Relaxed structures from a DFT study of As on Ga's site at the As core of the 30° Shockley partial in GaAs (F-43m)

They can include metastable forms and reference structures, such as a clean host or a free molecule. Learned potentials proposed many of the starting structures, and made any amorphous part.

The defect in the dipole's cell (As289Ga287), relaxed in r2SCAN:
576
Lattice="21.4436 -19.6645 0.9696 20.3312 19.6645 -0.8532 0 0 16.0337" pbc="T T T"
As 12.492 9.403 -0.361
Ga 28.681 10.268 -0.256
As 17.189 6.126 -0.183
Ga 26.449 6.94 -0.198
As 19.479 9.391 -0.158
As 26.404 9.388 -0.193
Ga 14.825 10.214 -0.231
As 14.848 12.675 -0.203
As 21.915 2.852 -0.072
Ga 17.257 3.674 -0.12
Ga 24.219 3.672 -0.096
As 24.145 6.122 -0.146
Ga 19.51 6.938 -0.148
Ga 21.794 10.205 -0.149
As 21.781 12.66 -0.112
Ga 17.177 13.488 -0.126
Ga 24.089 13.475 -0.134
As 24.124 15.929 -0.063
Ga 15.212 0.395 0.043
Ga 22.033 0.402 0.043
As 17.247 15.944 -0.042
Ga 19.577 16.778 -0.012
As 12.967 -0.501 0.129
Ga 26.868 -2.851 0.235
Ga 13.017 -2.977 0.265
As 10.689 -6.44 0.422
As 31.644 -3.582 0.395
Ga 31.624 -6.064 0.495
As 10.758 -3.974 0.481
As 8.157 -6.978 0.743
Ga 6.086 -2.901 0.736
Ga 33.999 -2.802 0.863
As 6.139 -0.431 0.866
Ga 3.901 0.443 0.972
As 41.223 -0.423 1.103
Ga 38.934 0.414 1.162
As 4.222 2.884 1.204
As 34.162 -0.358 1.279
Ga 6.588 3.672 1.267
As 6.641 6.133 1.366
Ga 34.49 3.76 1.501
As 34.528 6.204 1.527
Ga 8.984 6.924 1.554
Ga 11.328 10.253 1.617
As 11.424 2.781 1.679
As 32.191 3.009 1.675
As 13.684 6.119 1.72
Ga 29.908 7.017 1.676
As 29.882 9.461 1.701
As 9.589 -0.689 1.762
Ga 13.738 3.66 1.794
As 27.623 6.146 1.796
Ga 16.012 6.939 1.806
As 15.993 9.397 1.787
Ga 18.317 10.211 1.844
Ga 25.246 10.197 1.823
As 18.433 2.855 1.909
As 25.386 2.862 1.912
Ga 20.745 3.669 1.92
Ga 27.683 3.689 1.853
As 20.672 6.119 1.865
Ga 22.984 6.932 1.859
As 22.941 9.382 1.855
As 25.14 12.643 1.902
As 18.324 12.667 1.882
Ga 20.641 13.487 1.906
As 23.227 -0.416 2.046
As 30.046 -0.401 1.955
Ga 25.527 0.409 2.009
As 20.7 15.943 1.986
Ga 23.016 16.774 1.972
As 16.282 -0.416 2.107
Ga 11.764 0.361 2.064
Ga 18.581 0.409 2.064
As 18.731 -16.786 2.206
Ga 21.043 -15.956 2.174
As 21.11 -13.501 2.245
Ga 21.117 -6.135 2.248
As 21.054 -3.683 2.184
Ga 16.427 -2.864 2.204
Ga 23.366 -2.867 2.188
Ga 16.503 -12.664 2.304
Ga 23.43 -12.683 2.257
As 16.511 -10.214 2.321
As 23.456 -10.227 2.282
Ga 18.821 -9.403 2.28
Ga 25.78 -9.414 2.328
As 18.808 -6.951 2.26
As 25.777 -6.957 2.301
Ga 14.187 -6.142 2.317
As 14.13 -3.7 2.305
As 28.058 -3.675 2.283
Ga 30.377 -2.814 2.321
Ga 28.1 -6.132 2.375
Ga 9.529 -3.081 2.426
Ga 32.172 0.667 2.376
As 30.451 -10.263 2.481
Ga 11.87 -9.42 2.455
As 32.793 -6.934 2.535
As 11.886 -6.96 2.567
Ga 7.067 -6.188 2.734
As 7.206 -3.756 2.705
Ga 35.132 -6.148 2.76
As 35.188 -3.689 2.845
Ga 7.502 0.388 2.753
Ga 37.543 -2.887 2.941
As 2.831 -0.425 2.982
Ga 0.547 0.42 3.039
As 37.789 -0.433 3.148
Ga 35.507 0.373 3.243
As 7.801 2.808 3.26
As 35.617 2.864 3.455
Ga 10.172 3.574 3.605
As 10.165 6.062 3.59
Ga 33.378 7 3.552
As 12.492 9.402 3.649
Ga 31.085 3.859 3.691
As 31.049 6.275 3.682
Ga 12.492 6.926 3.698
Ga 28.727 10.233 3.734
As 14.926 2.849 3.843
As 28.844 2.869 3.844
As 17.185 6.122 3.827
Ga 26.463 6.953 3.807
As 26.424 9.404 3.811
Ga 14.822 10.22 3.779
As 14.839 12.683 3.81
As 21.919 2.855 3.934
Ga 17.253 3.668 3.893
Ga 24.222 3.674 3.911
As 24.157 6.127 3.86
Ga 19.506 6.935 3.863
As 19.476 9.39 3.852
Ga 21.791 10.207 3.865
As 21.759 12.663 3.919
Ga 17.169 13.49 3.89
Ga 24.053 13.489 3.916
Ga 22.067 0.405 4.04
Ga 28.918 0.388 3.981
As 17.228 15.946 3.98
As 24.159 15.948 3.953
Ga 19.555 16.776 4.004
As 19.772 -0.417 4.059
As 26.633 -0.417 4.057
Ga 15.06 0.406 4.082
As 22.185 -16.783 4.171
Ga 17.579 -15.961 4.227
Ga 24.513 -15.952 4.183
As 17.586 -3.691 4.207
As 24.54 -3.69 4.216
Ga 19.888 -2.868 4.177
As 12.735 -0.44 4.194
As 17.643 -13.502 4.29
As 24.588 -13.498 4.264
Ga 19.954 -12.682 4.257
Ga 26.921 -12.69 4.327
As 19.974 -10.226 4.281
As 26.956 -10.227 4.345
Ga 15.355 -9.412 4.336
Ga 22.29 -9.41 4.282
As 15.339 -6.965 4.312
As 22.279 -6.955 4.261
Ga 17.645 -6.143 4.262
Ga 24.598 -6.143 4.289
Ga 12.942 -2.885 4.297
Ga 26.856 -2.862 4.251
As 13.049 -10.226 4.424
As 29.305 -6.934 4.404
As 31.662 -3.58 4.399
Ga 29.289 -9.408 4.457
Ga 10.632 -6.119 4.52
Ga 31.631 -6.063 4.499
As 10.634 -3.654 4.517
As 8.348 -6.984 4.639
Ga 6.145 -2.89 4.755
As 6.407 -0.434 4.831
Ga 34.04 -2.839 4.855
Ga 4.081 0.42 4.946
Ga 32.258 0.66 4.861
As 41.152 -0.424 5.133
Ga 38.865 0.416 5.204
As 4.247 2.875 5.203
As 34.38 -0.425 5.274
Ga 6.598 3.67 5.259
As 6.649 6.133 5.361
Ga 34.512 3.76 5.48
As 34.537 6.201 5.534
As 32.229 2.986 5.64
Ga 8.988 6.925 5.554
Ga 11.327 10.256 5.624
As 11.386 2.783 5.713
As 13.675 6.111 5.734
Ga 29.902 7.013 5.716
As 29.885 9.45 5.725
Ga 13.724 3.648 5.814
Ga 27.673 3.689 5.831
As 27.617 6.145 5.805
Ga 16.006 6.934 5.816
As 15.99 9.393 5.794
Ga 25.262 10.201 5.829
As 30.248 -0.344 5.949
As 18.44 2.856 5.915
As 25.378 2.86 5.921
Ga 20.752 3.672 5.928
As 20.68 6.123 5.872
Ga 22.992 6.936 5.864
As 22.953 9.388 5.861
Ga 18.316 10.207 5.854
As 18.317 12.663 5.896
As 25.238 12.65 5.876
Ga 20.628 13.488 5.928
Ga 18.599 0.408 6.036
Ga 25.488 0.406 6.047
As 20.704 15.944 5.989
Ga 23.019 16.785 5.97
As 16.307 -0.423 6.054
As 23.199 -0.42 6.072
As 18.717 -16.785 6.217
Ga 21.033 -15.955 6.185
As 21.05 -3.686 6.196
Ga 16.417 -2.874 6.199
Ga 23.36 -2.87 6.199
As 21.107 -13.5 6.253
Ga 16.508 -12.665 6.309
Ga 23.426 -12.677 6.265
As 16.511 -10.216 6.333
As 23.459 -10.222 6.288
Ga 18.82 -9.404 6.289
Ga 25.785 -9.408 6.337
As 18.802 -6.952 6.269
As 25.791 -6.949 6.304
Ga 14.163 -6.165 6.316
Ga 21.113 -6.138 6.257
As 14.124 -3.713 6.275
As 28.082 -3.656 6.286
Ga 30.406 -2.778 6.319
Ga 11.625 0.383 6.269
Ga 11.874 -9.445 6.435
As 11.862 -7.005 6.424
Ga 28.115 -6.119 6.38
As 30.452 -10.262 6.487
As 32.787 -6.932 6.546
Ga 9.509 -3 6.639
Ga 7.21 -6.213 6.676
As 7.214 -3.771 6.736
Ga 35.124 -6.143 6.78
As 35.172 -3.684 6.882
As 2.866 -0.413 6.925
Ga 37.522 -2.874 6.963
Ga 0.577 0.424 6.998
Ga 7.345 0.438 6.957
As 37.706 -0.415 7.204
As 9.513 -0.607 7.259
Ga 35.411 0.449 7.334
As 7.757 2.855 7.291
As 35.601 2.906 7.476
Ga 10.148 3.602 7.63
As 10.155 6.081 7.604
Ga 33.376 6.996 7.561
Ga 31.087 3.739 7.679
As 31.071 6.191 7.683
Ga 12.487 6.933 7.707
As 12.491 9.407 7.657
Ga 28.722 10.23 7.747
As 14.951 2.851 7.849
As 28.817 2.893 7.843
As 17.195 6.133 7.834
Ga 26.458 6.942 7.819
As 26.424 9.393 7.82
Ga 14.824 10.216 7.787
As 14.841 12.677 7.817
Ga 29.006 0.448 7.914
As 21.917 2.854 7.945
Ga 17.264 3.682 7.898
Ga 24.222 3.674 7.921
As 24.152 6.126 7.87
Ga 19.516 6.943 7.87
As 19.485 9.396 7.86
Ga 21.801 10.21 7.871
As 21.797 12.664 7.913
Ga 17.167 13.49 7.897
Ga 24.11 13.479 7.895
As 26.707 -0.405 8.032
As 17.243 15.946 7.978
As 24.13 15.934 7.957
Ga 19.572 16.782 8.008
As 19.731 -0.415 8.076
Ga 15.218 0.412 8.063
Ga 22.032 0.402 8.059
As 22.191 -16.781 8.171
Ga 17.581 -15.958 8.242
Ga 24.52 -15.953 8.183
As 17.571 -3.685 8.215
As 24.552 -3.682 8.22
Ga 19.876 -2.865 8.186
As 12.972 -0.46 8.151
As 17.645 -13.502 8.299
As 24.59 -13.499 8.265
Ga 19.956 -12.683 8.266
Ga 26.925 -12.697 8.33
As 19.981 -10.228 8.285
Ga 15.345 -9.411 8.344
Ga 22.296 -9.409 8.289
As 15.325 -6.959 8.318
As 22.3 -6.954 8.257
Ga 17.633 -6.139 8.267
Ga 24.614 -6.137 8.29
Ga 12.989 -2.921 8.295
Ga 26.87 -2.853 8.251
As 13.035 -10.22 8.434
As 26.956 -10.233 8.353
As 29.299 -6.936 8.416
As 31.644 -3.581 8.412
Ga 29.288 -9.411 8.464
Ga 10.729 -6.309 8.468
Ga 31.624 -6.064 8.512
As 10.757 -3.898 8.491
As 8.388 -7.001 8.646
Ga 6.093 -2.899 8.756
Ga 33.998 -2.8 8.881
As 6.137 -0.425 8.886
Ga 3.899 0.446 8.992
As 41.221 -0.42 9.122
Ga 38.932 0.416 9.18
As 4.219 2.887 9.222
As 34.162 -0.356 9.297
Ga 6.58 3.688 9.286
As 6.638 6.144 9.385
Ga 34.492 3.751 9.519
As 34.534 6.191 9.544
Ga 8.983 6.928 9.573
Ga 11.327 10.255 9.635
As 11.429 2.807 9.697
As 32.19 3.012 9.698
As 13.689 6.13 9.737
Ga 29.912 7.008 9.698
As 29.895 9.447 9.726
As 9.583 -0.62 9.783
Ga 13.745 3.674 9.812
As 27.625 6.144 9.814
Ga 16.016 6.946 9.823
As 15.996 9.402 9.804
Ga 25.272 10.207 9.836
As 18.437 2.859 9.925
As 25.387 2.862 9.929
Ga 20.75 3.674 9.938
Ga 27.684 3.688 9.87
As 20.682 6.126 9.882
Ga 22.995 6.941 9.876
As 22.961 9.394 9.869
Ga 18.32 10.215 9.86
As 18.326 12.671 9.897
As 25.267 12.658 9.877
Ga 20.643 13.489 9.92
As 30.047 -0.4 9.974
Ga 25.528 0.41 10.025
As 20.702 15.945 10.003
Ga 23.017 16.777 9.987
As 16.286 -0.416 10.121
As 23.229 -0.414 10.061
Ga 11.77 0.394 10.086
Ga 18.584 0.411 10.081
As 18.73 -16.785 10.224
Ga 21.041 -15.955 10.191
As 18.843 -6.955 10.244
Ga 21.141 -6.134 10.248
As 21.059 -3.682 10.196
Ga 16.422 -2.868 10.221
Ga 23.369 -2.865 10.202
As 21.11 -13.5 10.262
Ga 16.507 -12.671 10.316
Ga 23.43 -12.683 10.274
As 16.519 -10.223 10.329
As 23.457 -10.227 10.299
Ga 18.827 -9.407 10.29
Ga 25.781 -9.414 10.345
As 25.778 -6.957 10.317
Ga 14.175 -6.161 10.337
As 14.129 -3.707 10.308
As 28.058 -3.675 10.3
Ga 30.376 -2.814 10.338
Ga 28.1 -6.132 10.392
Ga 9.556 -3.007 10.424
Ga 32.171 0.669 10.396
As 30.45 -10.26 10.5
Ga 11.885 -9.441 10.472
As 11.878 -7.001 10.468
As 32.788 -6.933 10.554
Ga 7.245 -6.199 10.68
As 7.252 -3.754 10.701
Ga 35.126 -6.146 10.779
Ga 7.494 0.414 10.769
As 35.186 -3.687 10.863
Ga 37.541 -2.885 10.96
As 2.83 -0.423 11.001
Ga 0.546 0.423 11.058
As 37.788 -0.432 11.167
Ga 35.506 0.374 11.263
As 7.796 2.826 11.277
As 35.617 2.864 11.477
Ga 10.171 3.58 11.625
As 10.165 6.066 11.61
Ga 33.388 6.995 11.567
Ga 31.084 3.869 11.715
As 31.052 6.287 11.711
Ga 12.492 6.928 11.716
As 12.492 9.404 11.667
As 17.189 6.126 11.843
Ga 26.47 6.96 11.826
As 26.438 9.411 11.829
Ga 14.823 10.221 11.796
Ga 28.744 10.243 11.756
As 14.839 12.684 11.826
As 14.93 2.853 11.858
As 28.845 2.874 11.863
Ga 17.256 3.673 11.909
Ga 24.226 3.679 11.928
As 24.164 6.133 11.877
Ga 19.51 6.94 11.878
As 19.483 9.394 11.865
Ga 21.8 10.211 11.875
As 21.796 12.668 11.909
Ga 17.169 13.491 11.904
Ga 24.107 13.486 11.885
Ga 28.918 0.391 11.999
As 21.924 2.86 11.951
As 17.228 15.947 11.996
As 24.173 15.946 11.957
Ga 19.556 16.777 12.019
As 19.779 -0.41 12.074
As 26.634 -0.415 12.074
Ga 15.066 0.411 12.094
Ga 22.072 0.41 12.056
As 22.184 -16.78 12.19
Ga 17.579 -15.959 12.246
Ga 24.513 -15.951 12.203
Ga 17.714 -6.138 12.243
As 17.603 -3.687 12.216
As 24.541 -3.688 12.232
Ga 19.898 -2.861 12.191
As 12.743 -0.438 12.204
As 17.643 -13.501 12.309
As 24.586 -13.497 12.283
Ga 19.954 -12.681 12.275
Ga 26.919 -12.687 12.35
As 19.974 -10.224 12.298
Ga 15.371 -9.416 12.344
Ga 22.29 -9.408 12.298
As 15.439 -6.972 12.266
As 22.281 -6.953 12.276
Ga 24.599 -6.142 12.306
Ga 12.956 -2.885 12.3
Ga 26.856 -2.86 12.268
As 13.068 -10.239 12.436
As 26.955 -10.225 12.366
As 29.301 -6.933 12.425
As 31.66 -3.579 12.418
Ga 29.287 -9.407 12.476
Ga 10.717 -6.144 12.459
Ga 31.628 -6.063 12.519
As 10.653 -3.669 12.502
As 8.412 -6.975 12.674
Ga 6.162 -2.902 12.747
As 6.414 -0.441 12.839
Ga 34.038 -2.838 12.874
Ga 32.257 0.663 12.88
Ga 4.088 0.416 12.963
As 41.151 -0.423 13.151
Ga 38.864 0.418 13.222
As 4.25 2.872 13.22
As 34.378 -0.424 13.293
Ga 6.6 3.667 13.282
As 6.65 6.13 13.383
Ga 34.512 3.766 13.502
As 34.537 6.207 13.559
Ga 8.988 6.925 13.574
Ga 11.327 10.256 13.642
As 11.384 2.766 13.73
As 32.23 2.989 13.659
Ga 29.913 7.063 13.743
Ga 13.72 3.639 13.83
Ga 27.68 3.705 13.849
As 13.674 6.105 13.75
As 27.63 6.165 13.825
Ga 16.005 6.932 13.831
As 15.991 9.391 13.809
As 29.908 9.513 13.764
Ga 25.258 10.197 13.841
As 18.443 2.862 13.931
As 25.384 2.868 13.939
Ga 20.754 3.675 13.944
As 20.68 6.125 13.888
Ga 22.992 6.936 13.88
As 22.95 9.387 13.875
Ga 18.317 10.206 13.866
As 25.223 12.644 13.876
As 18.329 12.663 13.901
Ga 20.646 13.486 13.922
As 30.247 -0.343 13.967
As 20.71 15.942 13.999
Ga 23.026 16.779 13.978
As 16.318 -0.413 14.066
As 23.203 -0.416 14.089
Ga 18.608 0.416 14.052
Ga 25.492 0.413 14.064
As 18.716 -16.783 14.236
Ga 21.032 -15.953 14.204
Ga 14.325 -6.149 14.249
As 21.054 -3.682 14.213
Ga 16.443 -2.858 14.21
Ga 23.363 -2.866 14.216
As 21.105 -13.498 14.273
Ga 16.509 -12.66 14.328
Ga 23.424 -12.675 14.285
As 23.456 -10.219 14.308
Ga 18.823 -9.399 14.307
As 12.085 -6.959 14.267
As 18.812 -6.947 14.286
As 25.784 -6.947 14.327
Ga 21.119 -6.135 14.277
As 14.162 -3.708 14.268
As 28.081 -3.655 14.304
Ga 30.404 -2.777 14.337
Ga 11.626 0.358 14.281
As 16.514 -10.211 14.352
Ga 11.915 -9.382 14.424
Ga 25.783 -9.406 14.357
Ga 28.11 -6.118 14.4
As 30.452 -10.262 14.505
As 32.788 -6.932 14.564
Ga 9.515 -3.072 14.625
Ga 7.189 -6.218 14.695
As 7.205 -3.781 14.746
Ga 35.125 -6.144 14.797
As 35.172 -3.685 14.898
As 2.87 -0.418 14.938
Ga 37.523 -2.874 14.979
Ga 0.58 0.422 15.013
Ga 7.363 0.406 14.969
As 37.705 -0.414 15.221
As 9.526 -0.674 15.269
As 7.766 2.831 15.305
Ga 35.411 0.451 15.352
As 35.601 2.909 15.496
Ga 10.151 3.592 15.647
As 10.156 6.073 15.62
Ga 33.372 7.023 15.579
Ga 31.087 3.748 15.694
As 31.072 6.204 15.7
Ga 12.487 6.929 15.724
Ga 29.005 0.452 15.931
As 14.943 2.836 15.866
As 28.818 2.898 15.859
As 26.707 -0.402 16.05
As 19.732 -0.413 16.094
As 22.193 -16.783 16.188
Ga 24.522 -15.955 16.199
As 17.577 -3.682 16.233
As 24.55 -3.68 16.239
Ga 19.881 -2.863 16.204
Ga 17.58 -15.954 16.261
As 17.643 -13.497 16.32
As 24.59 -13.5 16.282
Ga 19.954 -12.679 16.286
Ga 26.926 -12.699 16.35
As 19.977 -10.223 16.307
Ga 22.293 -9.406 16.309
As 22.287 -6.951 16.287
As 15.34 -6.949 16.331
Ga 17.645 -6.137 16.292
Ga 24.604 -6.136 16.314
As 13.03 -10.185 16.448
As 26.956 -10.234 16.371
Ga 15.349 -9.401 16.364
As 29.298 -6.936 16.433
Ga 29.287 -9.411 16.482
